Relaxed surfaces of Ga4ZnCu11 (Pm-3m)

Miller indices refer to the conventional cell with roughly a = 5.8 Å. A slab's termination, or an adsorbate's site, needn't be the most stable one. Unless it was free, the lattice is the bulk crystal's, which may come from another functional.

A (110) slab (33 Cu, 12 Ga and 3 Zn atoms), relaxed in RPBE with the first 16 atoms held:
48
Lattice="5.9702 0 0 0 8.4431 0 0 0 24.7087" pbc="T T F"
Cu 1.482 0 11.321
Cu 4.488 0 11.321
Cu 0 2.111 11.306
Ga 2.985 2.111 11.306
Cu 1.482 4.222 11.292
Cu 4.488 4.222 11.292
Cu 0 6.332 11.306
Ga 2.985 6.332 11.306
Ga 0 0 13.417
Cu 2.985 0 13.417
Cu 1.482 2.096 13.417
Cu 4.488 2.096 13.417
Ga 0 4.222 13.417
Zn 2.985 4.222 13.417
Cu 1.482 6.347 13.417
Cu 4.488 6.347 13.417
Ga 2.985 2.108 6.854
Ga 2.985 6.336 6.854
Cu 1.555 0 7.089
Cu 4.416 0 7.089
Cu 1.601 4.222 7.134
Cu 4.369 4.222 7.134
Cu 0 2.123 7.183
Cu 0 6.32 7.183
Ga 0 0 9.133
Ga 0 4.222 9.105
Zn 2.985 0 9.215
Cu 1.537 2.125 9.205
Cu 4.433 2.125 9.205
Cu 1.537 6.319 9.205
Cu 4.433 6.319 9.205
Cu 2.985 4.222 9.282
Cu 1.517 0 15.523
Cu 4.453 0 15.523
Cu 0 2.059 15.462
Cu 0 6.384 15.462
Ga 2.985 2.14 15.589
Cu 1.393 4.222 15.552
Cu 4.577 4.222 15.552
Ga 2.985 6.303 15.589
Cu 2.985 4.222 17.535
Cu 1.41 2.117 17.603
Cu 4.56 2.117 17.603
Cu 1.41 6.326 17.603
Cu 4.56 6.326 17.603
Ga 0 0 17.779
Zn 2.985 0 17.834
Ga 0 4.222 17.893

A (110) slab (33 Cu, 12 Ga and 3 Zn atoms), relaxed in RPBE with the first 24 atoms held:
48
Lattice="5.9702 0 0 0 8.4431 0 0 0 24.7087" pbc="T T F"
Ga 2.985 2.108 5.604
Ga 2.985 6.336 5.604
Cu 1.555 0 5.839
Cu 4.416 0 5.839
Cu 0 2.123 5.933
Cu 1.601 4.222 5.884
Cu 4.369 4.222 5.884
Cu 0 6.32 5.933
Ga 0 0 7.883
Ga 0 4.222 7.855
Zn 2.985 0 7.965
Cu 1.537 2.125 7.955
Cu 4.433 2.125 7.955
Cu 2.985 4.222 8.032
Cu 1.537 6.319 7.955
Cu 4.433 6.319 7.955
Cu 1.482 4.222 10.042
Cu 4.488 4.222 10.042
Cu 1.482 0 10.071
Cu 4.488 0 10.071
Cu 0 2.111 10.056
Ga 2.985 2.111 10.056
Cu 0 6.332 10.056
Ga 2.985 6.332 10.056
Cu 1.514 2.099 12.134
Cu 4.457 2.099 12.134
Cu 1.514 6.344 12.134
Cu 4.457 6.344 12.134
Ga 0 0 12.224
Cu 2.985 0 12.168
Ga 0 4.222 12.165
Zn 2.985 4.222 12.256
Cu 0 2.036 14.163
Cu 0 6.407 14.163
Cu 1.551 0 14.304
Cu 4.419 0 14.304
Ga 2.985 2.162 14.335
Cu 1.352 4.222 14.344
Cu 4.618 4.222 14.344
Ga 2.985 6.282 14.335
Cu 1.391 2.12 16.328
Cu 4.579 2.12 16.328
Cu 2.985 4.222 16.29
Cu 1.391 6.323 16.328
Cu 4.579 6.323 16.328
Ga 0 0 16.528
Zn 2.985 0 16.599
Ga 0 4.222 16.695

A (110) slab with H added as an adsorbate (66 Cu, 24 Ga, 1 H and 6 Zn atoms), relaxed in RPBE with the first 48 atoms held:
97
Lattice="5.9702 8.4431 0 -5.9702 8.4431 0 0 0 24.7087" pbc="T T F"
Ga 0 4.222 5.566
Zn -2.985 8.443 5.625
Zn 2.985 8.443 5.625
Ga 0 12.665 5.566
Ga 0 0 5.68
Ga 0 8.443 5.68
Cu -1.41 2.117 5.855
Cu 1.41 2.117 5.855
Cu -2.985 4.222 5.923
Cu 2.985 4.222 5.923
Cu -1.41 6.326 5.855
Cu 1.41 6.326 5.855
Cu -1.41 10.56 5.855
Cu 1.41 10.56 5.855
Cu -1.41 14.769 5.855
Cu 1.41 14.769 5.855
Cu -1.393 4.222 7.907
Cu 1.393 4.222 7.907
Ga -2.985 6.303 7.87
Ga 2.985 6.303 7.87
Cu -4.453 8.443 7.936
Cu -1.517 8.443 7.936
Cu 1.517 8.443 7.936
Cu 4.453 8.443 7.936
Ga -2.985 10.584 7.87
Ga 2.985 10.584 7.87
Cu -1.393 12.665 7.907
Cu 1.393 12.665 7.907
Cu 0 2.059 7.997
Cu 0 6.384 7.997
Cu 0 10.502 7.997
Cu 0 14.827 7.997
Ga 0 0 10.042
Cu -1.482 2.096 10.042
Cu 1.482 2.096 10.042
Zn -2.985 4.222 10.042
Ga 0 4.222 10.042
Zn 2.985 4.222 10.042
Cu -4.488 6.347 10.042
Cu -1.482 6.347 10.042
Cu 1.482 6.347 10.042
Cu 4.488 6.347 10.042
Cu -2.985 8.443 10.042
Ga 0 8.443 10.042
Cu 2.985 8.443 10.042
Cu -1.482 10.539 10.042
Cu 1.482 10.539 10.042
Ga 0 12.665 10.042
Ga -2.916 6.512 12.135
Ga 2.916 6.512 12.135
Cu -1.482 8.711 12.067
Cu 1.482 8.711 12.067
Cu -1.418 12.964 12.069
Cu 1.418 12.964 12.069
Cu -1.383 4.421 12.168
Cu 1.383 4.421 12.168
Cu 0 6.595 12.173
Cu -4.415 8.661 12.182
Cu 4.415 8.661 12.182
Ga -2.967 10.796 12.152
Cu 0 10.813 12.153
Ga 2.967 10.796 12.152
Cu 0 15.095 12.168
Cu 0 2.241 12.303
Cu -2.886 12.66 14.06
Cu 2.886 12.66 14.06
Cu -4.414 6.383 14.211
Cu 4.414 6.383 14.211
Ga 0 8.383 14.186
Ga 0 12.726 14.222
Ga 0 0.079 14.341
Cu -1.477 6.193 14.308
Cu 1.477 6.193 14.308
Zn -2.811 8.393 14.263
Zn 2.811 8.393 14.263
Cu -1.444 10.544 14.265
Cu 1.444 10.544 14.265
Ga 0 4.087 14.389
Cu -4.256 10.533 14.352
Cu 4.256 10.533 14.352
Cu 0 2.112 16.208
Cu -1.749 4.152 16.238
Cu 1.749 4.152 16.238
Cu 0 14.912 16.22
Cu -4.279 8.523 16.322
Cu 4.279 8.523 16.322
Cu -1.502 12.741 16.257
Cu 1.502 12.741 16.257
Cu 0 6.192 16.405
Cu 0 10.627 16.364
Cu -1.401 8.375 16.469
Cu 1.401 8.375 16.469
Ga -3.013 6.339 16.567
Ga 3.013 6.339 16.567
Ga -2.756 10.552 16.649
Ga 2.756 10.552 16.649
H 0 7.715 17.311

A (110) slab with H added as an adsorbate (66 Cu, 24 Ga, 1 H and 6 Zn atoms), relaxed in RPBE with the first 48 atoms held:
97
Lattice="5.9702 8.4431 0 -5.9702 8.4431 0 0 0 24.7087" pbc="T T F"
Ga 0 4.222 5.566
Zn -2.985 8.443 5.625
Zn 2.985 8.443 5.625
Ga 0 12.665 5.566
Ga 0 0 5.68
Ga 0 8.443 5.68
Cu -1.41 2.117 5.855
Cu 1.41 2.117 5.855
Cu -2.985 4.222 5.923
Cu 2.985 4.222 5.923
Cu -1.41 6.326 5.855
Cu 1.41 6.326 5.855
Cu -1.41 10.56 5.855
Cu 1.41 10.56 5.855
Cu -1.41 14.769 5.855
Cu 1.41 14.769 5.855
Cu -1.393 4.222 7.907
Cu 1.393 4.222 7.907
Ga -2.985 6.303 7.87
Ga 2.985 6.303 7.87
Cu -4.453 8.443 7.936
Cu -1.517 8.443 7.936
Cu 1.517 8.443 7.936
Cu 4.453 8.443 7.936
Ga -2.985 10.584 7.87
Ga 2.985 10.584 7.87
Cu -1.393 12.665 7.907
Cu 1.393 12.665 7.907
Cu 0 2.059 7.997
Cu 0 6.384 7.997
Cu 0 10.502 7.997
Cu 0 14.827 7.997
Ga 0 0 10.042
Cu -1.482 2.096 10.042
Cu 1.482 2.096 10.042
Zn -2.985 4.222 10.042
Ga 0 4.222 10.042
Zn 2.985 4.222 10.042
Cu -4.488 6.347 10.042
Cu -1.482 6.347 10.042
Cu 1.482 6.347 10.042
Cu 4.488 6.347 10.042
Cu -2.985 8.443 10.042
Ga 0 8.443 10.042
Cu 2.985 8.443 10.042
Cu -1.482 10.539 10.042
Cu 1.482 10.539 10.042
Ga 0 12.665 10.042
Cu -4.46 8.443 12.043
Cu 4.46 8.443 12.043
Cu -1.398 4.241 12.107
Cu 1.398 4.241 12.107
Cu -1.398 12.645 12.107
Cu 1.398 12.645 12.107
Cu 0 2.073 12.192
Ga -3.021 6.295 12.161
Ga 3.021 6.295 12.161
Cu 0 6.398 12.249
Cu -1.537 8.443 12.166
Cu 1.537 8.443 12.166
Cu 0 10.488 12.249
Ga -3.021 10.592 12.161
Ga 3.021 10.592 12.161
Cu 0 14.813 12.192
Cu -2.985 4.222 14.049
Cu 2.985 4.222 14.049
Ga 0 0 14.142
Zn -3.155 8.443 14.245
Zn 3.154 8.443 14.245
Cu -1.459 2.18 14.333
Cu 1.459 2.18 14.333
Ga 0 4.332 14.294
Cu -1.636 6.368 14.3
Cu 1.636 6.368 14.3
Ga 0 8.443 14.329
Cu -1.636 10.518 14.3
Cu 1.636 10.518 14.3
Ga 0 12.554 14.294
Cu -1.459 14.706 14.333
Cu 1.459 14.706 14.333
Cu -1.627 4.269 16.244
Cu 1.627 4.269 16.243
Cu 0 6.373 16.227
Cu 0 10.513 16.227
Cu -1.627 12.618 16.244
Cu 1.627 12.617 16.243
Cu -1.672 8.443 16.306
Cu 1.672 8.443 16.306
Cu 0 2.189 16.426
Cu -4.539 8.443 16.425
Cu 4.539 8.443 16.425
Cu 0 14.697 16.426
Ga -3.061 6.333 16.631
Ga 3.061 6.333 16.631
Ga -3.061 10.553 16.631
Ga 3.061 10.553 16.631
H 0 0 17.344

A (110) slab with H added as an adsorbate (66 Cu, 24 Ga, 1 H and 6 Zn atoms), relaxed in RPBE with the first 48 atoms held:
97
Lattice="5.9702 8.4431 0 -5.9702 8.4431 0 0 0 24.7087" pbc="T T F"
Ga -2.985 6.336 5.604
Ga 2.985 6.336 5.604
Ga -2.985 10.551 5.604
Ga 2.985 10.551 5.604
Cu -4.416 8.443 5.839
Cu -1.555 8.443 5.839
Cu 1.555 8.443 5.839
Cu 4.416 8.443 5.839
Cu 0 2.123 5.933
Cu -1.601 4.222 5.884
Cu 1.601 4.222 5.884
Cu 0 6.32 5.933
Cu 0 10.566 5.933
Cu -1.601 12.665 5.884
Cu 1.601 12.665 5.884
Cu 0 14.763 5.933
Ga 0 0 7.883
Ga 0 4.222 7.855
Ga 0 8.443 7.883
Ga 0 12.665 7.855
Cu -2.985 4.222 8.032
Cu 2.985 4.222 8.032
Cu -4.433 6.319 7.955
Cu -1.537 6.319 7.955
Cu 1.537 6.319 7.955
Cu 4.433 6.319 7.955
Zn -2.985 8.443 7.965
Zn 2.985 8.443 7.965
Cu -4.433 10.568 7.955
Cu -1.537 10.568 7.955
Cu 1.537 10.568 7.955
Cu 4.433 10.568 7.955
Cu -1.482 4.222 10.042
Cu 1.482 4.222 10.042
Cu -1.482 12.665 10.042
Cu 1.482 12.665 10.042
Cu 0 2.111 10.056
Ga -2.985 6.332 10.056
Cu 0 6.332 10.056
Ga 2.985 6.332 10.056
Cu -4.488 8.443 10.071
Cu -1.482 8.443 10.071
Cu 1.482 8.443 10.071
Cu 4.488 8.443 10.071
Ga -2.985 10.554 10.056
Cu 0 10.554 10.056
Ga 2.985 10.554 10.056
Cu 0 14.775 10.056
Cu -1.476 6.049 12.065
Cu 1.542 10.218 12.081
Cu 4.428 10.218 12.081
Cu 1.476 14.492 12.065
Ga -0.029 3.924 12.154
Cu 1.37 6.099 12.208
Cu -2.985 8.14 12.178
Cu 2.985 8.088 12.17
Ga -0.083 8.242 12.207
Cu -4.373 10.319 12.16
Cu -1.597 10.319 12.16
Ga 0.029 12.367 12.154
Zn 2.985 12.418 12.176
Cu -1.37 14.542 12.208
Ga 0.083 16.686 12.207
Zn -2.985 12.547 12.266
Cu -0.077 2.066 14.101
Cu 0.077 10.509 14.101
Ga -2.985 6.357 14.186
Cu -0.246 6.425 14.234
Ga 2.985 10.462 14.221
Cu 0.246 14.868 14.234
Cu -1.539 4.2 14.328
Ga 2.985 6.258 14.315
Cu 1.472 8.364 14.253
Cu 4.499 8.364 14.253
Cu 1.539 12.644 14.328
Cu 1.215 4.296 14.357
Cu -4.375 8.574 14.37
Cu -1.595 8.574 14.37
Ga -2.985 10.755 14.387
Cu -1.215 12.74 14.357
Cu 2.985 4.323 16.184
Cu -1.517 2.204 16.288
Cu 1.234 2.317 16.278
Cu 1.284 6.384 16.261
Cu 1.517 10.647 16.288
Cu -1.234 10.76 16.278
Cu -1.284 14.827 16.261
Cu -2.985 4.385 16.498
Cu -4.4 6.574 16.454
Cu -1.57 6.574 16.454
Zn 2.985 8.442 16.512
Ga -0.031 0.131 16.553
Ga -0.198 4.363 16.647
Ga 0.031 8.574 16.553
Zn -2.985 8.834 16.643
Ga 0.198 12.807 16.647
H -2.985 5.966 17.297

A (110) slab with H added as an adsorbate (66 Cu, 24 Ga, 1 H and 6 Zn atoms), relaxed in RPBE with the first 48 atoms held:
97
Lattice="5.9702 8.4431 0 -5.9702 8.4431 0 0 0 24.7087" pbc="T T F"
Ga -2.985 6.336 5.604
Ga 2.985 6.336 5.604
Ga -2.985 10.551 5.604
Ga 2.985 10.551 5.604
Cu -4.416 8.443 5.839
Cu -1.555 8.443 5.839
Cu 1.555 8.443 5.839
Cu 4.416 8.443 5.839
Cu 0 2.123 5.933
Cu -1.601 4.222 5.884
Cu 1.601 4.222 5.884
Cu 0 6.32 5.933
Cu 0 10.566 5.933
Cu -1.601 12.665 5.884
Cu 1.601 12.665 5.884
Cu 0 14.763 5.933
Ga 0 0 7.883
Ga 0 4.222 7.855
Ga 0 8.443 7.883
Ga 0 12.665 7.855
Cu -2.985 4.222 8.032
Cu 2.985 4.222 8.032
Cu -4.433 6.319 7.955
Cu -1.537 6.319 7.955
Cu 1.537 6.319 7.955
Cu 4.433 6.319 7.955
Zn -2.985 8.443 7.965
Zn 2.985 8.443 7.965
Cu -4.433 10.568 7.955
Cu -1.537 10.568 7.955
Cu 1.537 10.568 7.955
Cu 4.433 10.568 7.955
Cu -1.482 4.222 10.042
Cu 1.482 4.222 10.042
Cu -1.482 12.665 10.042
Cu 1.482 12.665 10.042
Cu 0 2.111 10.056
Ga -2.985 6.332 10.056
Cu 0 6.332 10.056
Ga 2.985 6.332 10.056
Cu -4.488 8.443 10.071
Cu -1.482 8.443 10.071
Cu 1.482 8.443 10.071
Cu 4.488 8.443 10.071
Ga -2.985 10.554 10.056
Cu 0 10.554 10.056
Ga 2.985 10.554 10.056
Cu 0 14.775 10.056
Cu -1.452 2.123 12.145
Ga 0.029 4.222 12.115
Cu -1.452 6.32 12.145
Cu -4.449 6.351 12.093
Cu -2.925 8.414 12.131
Cu 3.045 8.473 12.131
Cu 1.521 10.536 12.093
Ga -0.025 12.665 12.102
Zn -2.968 4.222 12.184
Zn 2.921 4.222 12.244
Cu 4.398 6.317 12.18
Cu 1.497 6.397 12.184
Ga 5.915 8.412 12.199
Ga -0.055 8.475 12.199
Cu -4.473 10.49 12.184
Cu -1.572 10.57 12.18
Cu 0.047 10.49 14.121
Cu 0.047 14.839 14.121
Cu -4.404 8.426 14.161
Cu 1.566 8.46 14.161
Cu 1.367 12.665 14.202
Cu -0.018 2 14.274
Cu -1.361 4.222 14.264
Cu 1.28 4.222 14.328
Ga -2.98 6.284 14.255
Cu -0.018 6.443 14.274
Ga 2.99 10.602 14.255
Cu -1.358 12.665 14.264
Cu 4.384 8.383 14.361
Cu -1.586 8.503 14.361
Ga 2.892 6.25 14.455
Ga -3.079 10.636 14.455
Cu 2.819 12.665 16.245
Cu -4.511 6.424 16.307
Cu -1.256 10.509 16.281
Cu 1.459 10.462 16.307
Cu -2.815 12.665 16.284
Cu -1.256 14.821 16.281
Cu -1.601 6.461 16.355
Cu 4.369 10.425 16.355
Cu 1.178 2.533 16.504
Cu 1.178 5.91 16.504
Ga 0.102 8.311 16.473
Ga -5.868 8.575 16.473
Zn 2.863 8.242 16.578
Zn -3.107 8.644 16.578
Ga 0.088 12.665 16.58
Ga -0.715 4.222 16.951
H 1.713 4.222 17.169

A (110) slab (66 Cu, 24 Ga and 6 Zn atoms), relaxed in RPBE with the first 48 atoms held:
96
Lattice="5.9702 8.4431 0 -5.9702 8.4431 0 0 0 24.7087" pbc="T T F"
Ga 0 4.222 5.566
Zn -2.985 8.443 5.625
Zn 2.985 8.443 5.625
Ga 0 12.665 5.566
Ga 0 0 5.68
Ga 0 8.443 5.68
Cu -1.41 2.117 5.855
Cu 1.41 2.117 5.855
Cu -2.985 4.222 5.923
Cu 2.985 4.222 5.923
Cu -1.41 6.326 5.855
Cu 1.41 6.326 5.855
Cu -1.41 10.56 5.855
Cu 1.41 10.56 5.855
Cu -1.41 14.769 5.855
Cu 1.41 14.769 5.855
Cu -1.393 4.222 7.907
Cu 1.393 4.222 7.907
Ga -2.985 6.303 7.87
Ga 2.985 6.303 7.87
Cu -4.453 8.443 7.936
Cu -1.517 8.443 7.936
Cu 1.517 8.443 7.936
Cu 4.453 8.443 7.936
Ga -2.985 10.584 7.87
Ga 2.985 10.584 7.87
Cu -1.393 12.665 7.907
Cu 1.393 12.665 7.907
Cu 0 2.059 7.997
Cu 0 6.384 7.997
Cu 0 10.502 7.997
Cu 0 14.827 7.997
Ga 0 0 10.042
Cu -1.482 2.096 10.042
Cu 1.482 2.096 10.042
Zn -2.985 4.222 10.042
Ga 0 4.222 10.042
Zn 2.985 4.222 10.042
Cu -4.488 6.347 10.042
Cu -1.482 6.347 10.042
Cu 1.482 6.347 10.042
Cu 4.488 6.347 10.042
Cu -2.985 8.443 10.042
Ga 0 8.443 10.042
Cu 2.985 8.443 10.042
Cu -1.482 10.539 10.042
Cu 1.482 10.539 10.042
Ga 0 12.665 10.042
Ga -2.99 6.569 12.101
Ga 2.99 6.569 12.101
Cu -4.495 8.737 12.107
Cu -1.445 8.675 12.124
Cu 1.445 8.675 12.124
Cu 4.495 8.737 12.107
Cu 0 10.818 12.138
Cu -1.425 12.97 12.078
Cu 1.425 12.97 12.078
Cu 0 15.101 12.148
Cu 0 2.375 12.209
Cu -1.477 4.458 12.184
Cu 1.477 4.458 12.184
Ga -2.946 10.781 12.155
Ga 2.946 10.781 12.155
Cu 0 6.538 12.282
Cu -2.814 12.581 14.115
Cu 2.814 12.581 14.115
Zn -3.04 8.45 14.202
Zn 3.04 8.45 14.202
Cu -1.439 10.432 14.245
Cu 1.439 10.432 14.245
Ga 0 12.607 14.24
Cu -1.478 14.749 14.222
Cu 1.478 14.749 14.222
Ga 0 0.06 14.292
Cu -1.734 6.253 14.309
Cu 1.734 6.253 14.309
Ga 0 8.277 14.302
Cu -4.41 10.617 14.292
Cu 4.41 10.617 14.292
Ga 0 4.297 14.362
Cu -1.778 4.357 16.241
Cu 1.778 4.357 16.241
Cu 0 6.345 16.171
Cu 0 2.383 16.274
Cu -1.57 8.479 16.314
Cu 1.57 8.479 16.314
Cu 0 10.635 16.341
Cu -1.441 12.831 16.324
Cu 1.441 12.831 16.324
Cu 0 15.031 16.308
Cu -4.422 8.712 16.364
Cu 4.422 8.712 16.364
Ga -3.156 6.498 16.639
Ga 3.156 6.498 16.639
Ga -2.814 10.695 16.575
Ga 2.814 10.695 16.575

A (110) slab (66 Cu, 24 Ga and 6 Zn atoms), relaxed in RPBE with the first 48 atoms held:
96
Lattice="5.9702 8.4431 0 -5.9702 8.4431 0 0 0 24.7087" pbc="T T F"
Ga -2.985 6.336 5.604
Ga 2.985 6.336 5.604
Ga -2.985 10.551 5.604
Ga 2.985 10.551 5.604
Cu -4.416 8.443 5.839
Cu -1.555 8.443 5.839
Cu 1.555 8.443 5.839
Cu 4.416 8.443 5.839
Cu 0 2.123 5.933
Cu -1.601 4.222 5.884
Cu 1.601 4.222 5.884
Cu 0 6.32 5.933
Cu 0 10.566 5.933
Cu -1.601 12.665 5.884
Cu 1.601 12.665 5.884
Cu 0 14.763 5.933
Ga 0 0 7.883
Ga 0 4.222 7.855
Ga 0 8.443 7.883
Ga 0 12.665 7.855
Cu -2.985 4.222 8.032
Cu 2.985 4.222 8.032
Cu -4.433 6.319 7.955
Cu -1.537 6.319 7.955
Cu 1.537 6.319 7.955
Cu 4.433 6.319 7.955
Zn -2.985 8.443 7.965
Zn 2.985 8.443 7.965
Cu -4.433 10.568 7.955
Cu -1.537 10.568 7.955
Cu 1.537 10.568 7.955
Cu 4.433 10.568 7.955
Cu -1.482 4.222 10.042
Cu 1.482 4.222 10.042
Cu -1.482 12.665 10.042
Cu 1.482 12.665 10.042
Cu 0 2.111 10.056
Ga -2.985 6.332 10.056
Cu 0 6.332 10.056
Ga 2.985 6.332 10.056
Cu -4.488 8.443 10.071
Cu -1.482 8.443 10.071
Cu 1.482 8.443 10.071
Cu 4.488 8.443 10.071
Ga -2.985 10.554 10.056
Cu 0 10.554 10.056
Ga 2.985 10.554 10.056
Cu 0 14.775 10.056
Ga -0.007 3.915 12.138
Cu -1.464 6.048 12.089
Cu 1.563 10.231 12.099
Cu 4.407 10.231 12.099
Ga 0.007 12.358 12.138
Cu 1.464 14.491 12.089
Cu 1.415 6.073 12.166
Cu -2.985 8.125 12.172
Cu 2.985 8.09 12.16
Ga -0.037 8.234 12.19
Cu -4.383 10.292 12.161
Cu -1.587 10.292 12.161
Zn 2.985 12.43 12.176
Cu -1.415 14.517 12.166
Ga 0.037 16.677 12.19
Zn -2.985 12.502 12.278
Cu -0.082 2.08 14.107
Cu 0.082 10.523 14.107
Ga -2.985 6.367 14.226
Cu -0.125 6.458 14.189
Cu 0.125 14.901 14.189
Cu -1.462 4.257 14.275
Ga 2.985 6.251 14.302
Cu 1.528 8.413 14.27
Cu 4.442 8.413 14.27
Cu -4.412 8.566 14.31
Cu -1.559 8.566 14.31
Ga 2.985 10.557 14.287
Cu 1.462 12.7 14.275
Cu 1.235 4.278 14.371
Ga -2.985 10.709 14.403
Cu -1.235 12.721 14.371
Cu 2.985 4.252 16.207
Cu -1.47 2.087 16.319
Cu 1.255 2.216 16.285
Cu -2.985 4.239 16.338
Cu 1.32 6.301 16.283
Cu 1.47 10.53 16.319
Cu -1.255 10.659 16.285
Cu -1.32 14.744 16.283
Cu -4.431 6.424 16.351
Cu -1.539 6.424 16.351
Ga 0.001 0.016 16.54
Ga -0.001 8.459 16.54
Zn 2.985 8.36 16.566
Zn -2.985 8.604 16.606
Ga -0.202 4.273 16.668
Ga 0.202 12.716 16.668

A (110) slab with CH3 added as an adsorbate (1 C, 66 Cu, 24 Ga, 3 H and 6 Zn atoms), relaxed in RPBE with the first 48 atoms held:
100
Lattice="5.9702 8.4431 0 -5.9702 8.4431 0 0 0 24.7087" pbc="T T F"
Ga -2.985 6.336 5.604
Ga 2.985 6.336 5.604
Ga -2.985 10.551 5.604
Ga 2.985 10.551 5.604
Cu -4.416 8.443 5.839
Cu -1.555 8.443 5.839
Cu 1.555 8.443 5.839
Cu 4.416 8.443 5.839
Cu 0 2.123 5.933
Cu -1.601 4.222 5.884
Cu 1.601 4.222 5.884
Cu 0 6.32 5.933
Cu 0 10.566 5.933
Cu -1.601 12.665 5.884
Cu 1.601 12.665 5.884
Cu 0 14.763 5.933
Ga 0 0 7.883
Ga 0 4.222 7.855
Ga 0 8.443 7.883
Ga 0 12.665 7.855
Cu -2.985 4.222 8.032
Cu 2.985 4.222 8.032
Cu -4.433 6.319 7.955
Cu -1.537 6.319 7.955
Cu 1.537 6.319 7.955
Cu 4.433 6.319 7.955
Zn -2.985 8.443 7.965
Zn 2.985 8.443 7.965
Cu -4.433 10.568 7.955
Cu -1.537 10.568 7.955
Cu 1.537 10.568 7.955
Cu 4.433 10.568 7.955
Cu -1.482 4.222 10.042
Cu 1.482 4.222 10.042
Cu -1.482 12.665 10.042
Cu 1.482 12.665 10.042
Cu 0 2.111 10.056
Ga -2.985 6.332 10.056
Cu 0 6.332 10.056
Ga 2.985 6.332 10.056
Cu -4.488 8.443 10.071
Cu -1.482 8.443 10.071
Cu 1.482 8.443 10.071
Cu 4.488 8.443 10.071
Ga -2.985 10.554 10.056
Cu 0 10.554 10.056
Ga 2.985 10.554 10.056
Cu 0 14.775 10.056
Cu -3.124 8.036 12.108
Cu -1.669 10.177 12.092
Cu -4.462 10.257 12.107
Cu 4.477 10.285 12.136
Ga -0.071 12.246 12.064
Cu 1.366 14.383 12.085
Cu -1.429 14.466 12.091
Ga 0.009 16.619 12.149
Ga 0.013 4.001 12.202
Cu 1.433 6.12 12.189
Cu 3.03 8.146 12.156
Zn -3.042 12.467 12.208
Zn -2.803 4.138 12.27
Cu -1.283 6.233 12.336
Ga 0.152 8.37 12.267
Cu 1.744 10.402 12.268
Cu 0.078 2.262 14.145
Cu -1.697 8.362 14.125
Cu -0.13 10.38 14.068
Cu 1.285 12.529 14.124
Ga -3.197 6.258 14.186
Ga 3.166 6.422 14.2
Cu -1.383 12.667 14.223
Cu 0.012 14.839 14.206
Cu -4.522 8.546 14.297
Cu 4.601 8.592 14.27
Ga -2.976 10.61 14.275
Cu 1.505 4.416 14.439
Cu 1.85 8.724 14.386
Cu 0.254 6.685 14.461
Ga 3.266 10.854 14.457
Cu -1.14 4.558 14.612
Cu -1.697 6.594 16.169
Cu 1.291 10.753 16.175
Cu 2.783 12.882 16.159
Cu 1.587 2.497 16.311
Cu 3.204 4.613 16.332
Cu 1.96 6.902 16.339
Ga -0.083 8.626 16.304
Cu -1.399 10.858 16.299
Cu -1.063 2.641 16.385
Cu -4.518 6.693 16.372
Cu 4.655 6.764 16.39
Ga 0.039 12.988 16.53
Zn -2.961 8.776 16.624
Ga 0.134 0.415 16.675
Zn 3.311 9.023 16.676
Ga 0.404 4.807 16.832
C 0.145 5.059 18.841
H -0.906 4.895 19.103
H 0.449 6.071 19.134
H 0.778 4.32 19.348

A (110) slab with CH3 added as an adsorbate (1 C, 66 Cu, 24 Ga, 3 H and 6 Zn atoms), relaxed in RPBE with the first 48 atoms held:
100
Lattice="5.9702 8.4431 0 -5.9702 8.4431 0 0 0 24.7087" pbc="T T F"
Ga -2.985 6.336 5.604
Ga 2.985 6.336 5.604
Ga -2.985 10.551 5.604
Ga 2.985 10.551 5.604
Cu -4.416 8.443 5.839
Cu -1.555 8.443 5.839
Cu 1.555 8.443 5.839
Cu 4.416 8.443 5.839
Cu 0 2.123 5.933
Cu -1.601 4.222 5.884
Cu 1.601 4.222 5.884
Cu 0 6.32 5.933
Cu 0 10.566 5.933
Cu -1.601 12.665 5.884
Cu 1.601 12.665 5.884
Cu 0 14.763 5.933
Ga 0 0 7.883
Ga 0 4.222 7.855
Ga 0 8.443 7.883
Ga 0 12.665 7.855
Cu -2.985 4.222 8.032
Cu 2.985 4.222 8.032
Cu -4.433 6.319 7.955
Cu -1.537 6.319 7.955
Cu 1.537 6.319 7.955
Cu 4.433 6.319 7.955
Zn -2.985 8.443 7.965
Zn 2.985 8.443 7.965
Cu -4.433 10.568 7.955
Cu -1.537 10.568 7.955
Cu 1.537 10.568 7.955
Cu 4.433 10.568 7.955
Cu -1.482 4.222 10.042
Cu 1.482 4.222 10.042
Cu -1.482 12.665 10.042
Cu 1.482 12.665 10.042
Cu 0 2.111 10.056
Ga -2.985 6.332 10.056
Cu 0 6.332 10.056
Ga 2.985 6.332 10.056
Cu -4.488 8.443 10.071
Cu -1.482 8.443 10.071
Cu 1.482 8.443 10.071
Cu 4.488 8.443 10.071
Ga -2.985 10.554 10.056
Cu 0 10.554 10.056
Ga 2.985 10.554 10.056
Cu 0 14.775 10.056
Cu 1.498 2.397 12.077
Ga 0.018 4.522 12.135
Cu 1.558 6.679 12.067
Cu 4.412 6.679 12.067
Cu 2.985 8.812 12.099
Cu -1.498 10.84 12.077
Ga -0.018 12.965 12.135
Cu -1.379 2.34 12.161
Zn 2.985 4.478 12.174
Cu -4.348 6.553 12.203
Cu -1.622 6.553 12.203
Ga -5.843 8.621 12.241
Ga -0.127 8.621 12.241
Cu 1.379 10.783 12.161
Zn -2.985 4.338 12.298
Cu -2.985 8.73 12.278
Cu 0.122 6.41 14.075
Cu -0.122 14.853 14.075
Cu 0.167 1.965 14.158
Ga 2.985 6.368 14.238
Cu 1.567 8.528 14.185
Cu 4.403 8.528 14.185
Cu -0.167 10.408 14.158
Ga -2.985 10.518 14.248
Cu 1.48 4.203 14.285
Ga 2.985 10.674 14.268
Cu -1.48 12.646 14.285
Cu -1.173 4.156 14.382
Cu 1.173 12.599 14.382
Ga -2.985 6.125 14.472
Cu -4.337 8.281 14.579
Cu -1.633 8.281 14.579
Cu -1.328 2.109 16.243
Cu -1.106 6.095 16.241
Cu 1.328 10.552 16.243
Cu 2.985 12.592 16.167
Cu 1.106 14.538 16.241
Cu 1.556 6.216 16.313
Cu -4.487 10.328 16.325
Cu -1.483 10.328 16.325
Cu -1.556 14.659 16.313
Cu -2.985 12.456 16.361
Ga 0.154 8.328 16.487
Ga 5.816 8.328 16.487
Zn 2.985 8.466 16.519
Ga 0.27 4.048 16.735
Ga -0.27 12.492 16.735
Zn -2.985 8.102 16.964
C -2.985 7.815 18.961
H -2.985 6.742 19.192
H -3.882 8.282 19.386
H -2.088 8.282 19.386
